Relaxed structures: Cmcm NaAlF4(010) on P42/mnm MgF2(110)

3 cells of NaAlF4(010) on 3 of MgF2(110), with [10-1] along [1-10]; the film is strained by +3.3% and +1.1% in the plane and −1.4% along its normal. The learned potential PET-MAD placed the film on the substrate, for up to three pairs of terminations. DFT then relaxed up to 6 Å on each side of the interface, with the rest of the substrate held and the rest of the film rigid, and the same atoms of each slab alone.

The interface (18 Al, 144 F, 36 Mg and 18 Na atoms), relaxed in r2SCAN+rVV10:
216
Lattice="0 6.4861 0 -9.08 0 0 0 0 53.76" pbc="T T F"
F -6.056 0.006 6.531
F -3.029 0.006 6.531
F -0.003 0.006 6.531
Mg -7.568 0.001 7.682
Mg -4.542 0.001 7.682
Mg -1.515 0.001 7.682
F -7.565 2.018 7.73
F -4.538 2.018 7.73
F -1.512 2.018 7.73
F -7.565 4.469 7.718
F -4.538 4.469 7.718
F -1.511 4.469 7.718
Mg -9.078 3.244 7.937
Mg -6.052 3.244 7.937
Mg -3.025 3.244 7.937
F -6.055 6.482 9.088
F -3.029 6.482 9.088
F -0.002 6.482 9.088
F -6.053 3.248 9.844
F -3.027 3.248 9.844
F 0 3.248 9.844
Mg -6.053 0 11.061
Mg -3.026 0 11.061
Mg 0 0 11.061
F -7.566 1.288 11.094
F -4.54 1.288 11.094
F -1.513 1.288 11.094
Mg -7.567 3.245 11.141
Mg -4.54 3.245 11.141
Mg -1.513 3.245 11.141
F -7.566 5.201 11.099
F -4.539 5.201 11.099
F -1.513 5.201 11.099
F -6.053 3.243 12.392
F -3.027 3.243 12.392
F 0 3.243 12.392
F -6.053 0 13.075
F -3.027 0 13.075
F 0 0 13.075
Mg -7.567 0 14.355
Mg -4.54 0 14.355
Mg -1.513 0 14.355
F -7.567 1.963 14.355
F -4.54 1.963 14.355
F -1.513 1.963 14.355
Mg -6.053 3.243 14.355
Mg -3.027 3.243 14.355
Mg 0 3.243 14.355
F -7.567 4.523 14.355
F -4.54 4.523 14.355
F -1.513 4.523 14.355
F -6.053 0 15.635
F -3.027 0 15.635
F 0 0 15.635
F -6.053 3.243 16.318
F -3.027 3.243 16.318
F 0 3.243 16.318
Mg -6.053 0 17.598
Mg -3.027 0 17.598
Mg 0 0 17.598
F -7.567 1.28 17.598
F -4.54 1.28 17.598
F -1.513 1.28 17.598
Mg -7.567 3.243 17.598
Mg -4.54 3.243 17.598
Mg -1.513 3.243 17.598
F -7.567 5.206 17.598
F -4.54 5.206 17.598
F -1.513 5.206 17.598
F -6.053 3.243 18.878
F -3.027 3.243 18.878
F 0 3.243 18.878
F -6.053 0 19.561
F -3.027 0 19.561
F 0 0 19.561
Mg -4.545 0 20.826
F -4.546 1.956 20.849
F -1.511 1.954 20.849
F -4.545 4.529 20.846
F -1.509 4.525 20.85
Mg -7.566 6.484 20.833
Mg -1.51 6.483 20.827
F -7.564 1.955 20.855
Mg -9.078 3.238 20.883
Mg -6.054 3.243 20.891
Mg -3.029 3.242 20.869
F -7.567 4.526 20.854
F -9.076 6.478 22.135
F -6.056 6.483 22.14
F -3.03 6.481 22.113
F -3.036 3.243 22.816
F -9.069 3.228 22.852
F -6.061 3.252 22.866
Mg -3.029 6.483 24.03
Mg -6.054 0 24.081
Mg -0.004 6.468 24.074
F -7.589 1.226 24.25
F -4.536 1.217 24.191
F -1.503 1.228 24.206
Mg -4.536 3.229 24.248
Mg -1.524 3.239 24.207
F -7.55 5.246 24.238
F -4.548 5.244 24.242
F -1.528 5.254 24.186
Mg -7.572 3.239 24.265
F -3.014 3.212 25.334
F -6.049 3.092 25.412
F -0.03 3.384 25.389
Na -6.162 2.284 27.525
Na -0.24 4.121 27.512
F -7.092 4.395 27.648
F -5.548 6.416 27.587
F -0.856 6.472 27.579
F -8.392 2.001 27.66
F -3.916 2.096 27.682
F -2.485 4.329 27.718
Na -3.204 6.453 28.168
Al -0.142 1.015 28.825
Al -3.205 3.199 28.827
Al -6.271 5.375 28.823
F -1.654 2.133 28.863
F -4.764 4.255 28.865
F -7.748 6.435 29.063
F -8.544 2.12 30.145
F -3.929 2.107 30.136
F -6.957 4.259 30.136
F -5.406 6.429 30.084
F -1.016 6.436 30.077
F -2.496 4.262 30.159
F -6.238 2.09 31.306
F -0.176 4.297 31.307
F -3.208 6.437 31.33
Al -4.722 1.034 31.389
Al -7.748 3.193 31.38
Al -1.694 5.352 31.39
F -5.444 0.007 32.633
F -3.998 2.055 32.634
F -8.471 2.169 32.633
F -7.025 4.217 32.634
F -2.417 4.331 32.633
F -0.972 6.379 32.634
Na -1.693 2.113 32.94
Na -4.72 4.275 32.94
Na -7.747 6.437 32.94
Na -4.721 1.031 34.599
Na -7.748 3.193 34.599
Na -1.694 5.355 34.599
F -7.024 0.973 34.906
F -2.417 1.088 34.905
F -0.971 3.135 34.906
F -5.444 3.25 34.905
F -3.997 5.297 34.906
F -8.471 5.412 34.905
F -0.182 1.03 36.223
Al -1.695 2.112 36.156
F -3.209 3.192 36.223
Al -4.722 4.274 36.156
F -6.235 5.354 36.223
Al -7.748 6.436 36.156
F -6.994 1.031 37.412
F -2.451 1.03 37.41
F -5.478 3.192 37.41
F -0.94 3.193 37.412
F -8.504 5.354 37.41
F -3.967 5.355 37.412
F -4.722 1.031 38.599
F -7.749 3.193 38.599
F -1.695 5.355 38.599
Al -6.235 2.113 38.666
Al -0.182 4.275 38.666
Al -3.209 6.437 38.666
F -2.485 0.974 39.917
F -6.957 1.088 39.917
F -5.512 3.136 39.917
F -0.904 3.25 39.917
F -8.539 5.298 39.917
F -3.931 5.412 39.917
Na -0.18 1.032 40.224
Na -3.207 3.194 40.224
Na -6.233 5.356 40.224
Na -6.234 2.112 41.883
Na -0.181 4.274 41.883
Na -3.208 6.436 41.883
F -0.904 0.007 42.188
F -8.537 2.054 42.189
F -3.931 2.169 42.188
F -2.484 4.216 42.189
F -6.957 4.331 42.188
F -5.511 6.378 42.189
Al -0.181 1.03 43.438
Al -3.208 3.192 43.438
Al -6.234 5.354 43.438
F -1.694 2.111 43.506
F -4.721 4.274 43.506
F -7.748 6.436 43.506
F -8.504 2.109 44.702
F -3.968 2.107 44.696
F -6.995 4.269 44.696
F -2.451 4.271 44.702
F -5.477 6.433 44.702
F -0.941 6.431 44.696
F -6.237 2.108 45.902
F -0.183 4.27 45.902
F -3.21 6.432 45.902
Al -4.72 1.031 45.996
Al -7.747 3.193 45.996
Al -1.694 5.355 45.996
Na -1.693 2.118 47.146
Na -4.719 4.28 47.146
Na -7.746 6.442 47.146
F -8.489 2.144 47.189
F -3.976 2.087 47.183
F -7.002 4.249 47.183
F -2.436 4.306 47.189
F -0.949 6.411 47.183
F -5.463 6.469 47.189

The strained slab of Cmcm NaAlF4(010) alone (18 Al, 72 F and 18 Na atoms), relaxed in r2SCAN+rVV10:
108
Lattice="0 6.4861 0 -9.08 0 0 0 0 33.6" pbc="T T F"
F -8.524 2.07 7.025
F -3.953 2.134 7.024
F -2.47 4.232 7.025
F -6.979 4.296 7.025
F -5.497 6.394 7.024
F -0.926 6.458 7.025
Na -6.238 2.102 7.056
Na -0.185 4.265 7.053
Na -3.212 6.427 7.053
Al -0.185 1.021 8.215
Al -3.212 3.183 8.215
Al -6.238 5.345 8.215
F -1.699 2.101 8.31
F -4.725 4.263 8.31
F -7.752 6.425 8.31
F -8.507 2.102 9.509
F -3.967 2.103 9.511
F -6.995 4.264 9.51
F -2.454 4.262 9.51
F -5.482 6.424 9.512
F -0.941 6.426 9.509
F -6.237 2.103 10.705
F -0.184 4.264 10.704
F -3.21 6.426 10.704
Al -4.724 1.02 10.771
Al -7.751 3.183 10.771
Al -1.698 5.344 10.771
F -4.002 2.044 12.021
F -8.474 2.158 12.02
F -7.029 4.206 12.021
F -2.421 4.32 12.02
F -0.975 6.368 12.021
F -5.447 6.482 12.02
Na -1.697 2.102 12.327
Na -4.723 4.264 12.327
Na -7.75 6.426 12.327
Na -4.724 1.02 13.986
Na -7.751 3.182 13.986
Na -1.698 5.344 13.986
F -7.028 0.962 14.292
F -2.421 1.077 14.292
F -0.974 3.124 14.292
F -5.447 3.239 14.292
F -4.001 5.286 14.292
F -8.474 5.401 14.292
Al -1.698 2.101 15.542
Al -4.725 4.263 15.542
Al -7.752 6.425 15.542
F -0.186 1.019 15.609
F -3.212 3.181 15.609
F -6.239 5.343 15.609
F -6.997 1.02 16.799
F -2.454 1.019 16.797
F -5.481 3.181 16.797
F -0.944 3.182 16.799
F -8.508 5.343 16.797
F -3.97 5.344 16.799
F -4.726 1.02 17.986
F -7.752 3.182 17.986
F -1.699 5.344 17.986
Al -6.239 2.102 18.052
Al -0.185 4.264 18.052
Al -3.212 6.426 18.052
F -2.489 0.963 19.304
F -6.961 1.077 19.303
F -5.515 3.125 19.304
F -0.907 3.239 19.303
F -8.542 5.287 19.304
F -3.934 5.401 19.303
Na -0.183 1.021 19.61
Na -3.21 3.183 19.61
Na -6.237 5.345 19.61
Na -6.238 2.101 21.269
Na -0.184 4.263 21.269
Na -3.211 6.425 21.269
F -8.541 2.043 21.575
F -3.934 2.158 21.575
F -2.488 4.205 21.575
F -6.961 4.32 21.575
F -5.514 6.367 21.575
F -0.907 6.482 21.575
Al -0.184 1.019 22.825
Al -3.211 3.181 22.825
Al -6.238 5.343 22.825
F -1.698 2.101 22.892
F -4.725 4.263 22.892
F -7.751 6.425 22.892
F -8.508 2.098 24.088
F -3.971 2.096 24.082
F -6.998 4.258 24.082
F -2.454 4.26 24.088
F -5.481 6.422 24.088
F -0.945 6.42 24.082
F -6.24 2.097 25.288
F -0.187 4.259 25.288
F -3.214 6.421 25.288
Al -4.724 1.02 25.382
Al -7.75 3.182 25.382
Al -1.697 5.344 25.382
Na -1.696 2.107 26.532
Na -4.723 4.269 26.532
Na -7.749 6.431 26.532
F -8.493 2.134 26.575
F -3.979 2.076 26.57
F -7.006 4.238 26.57
F -2.439 4.296 26.575
F -0.953 6.4 26.57
F -5.466 6.458 26.575
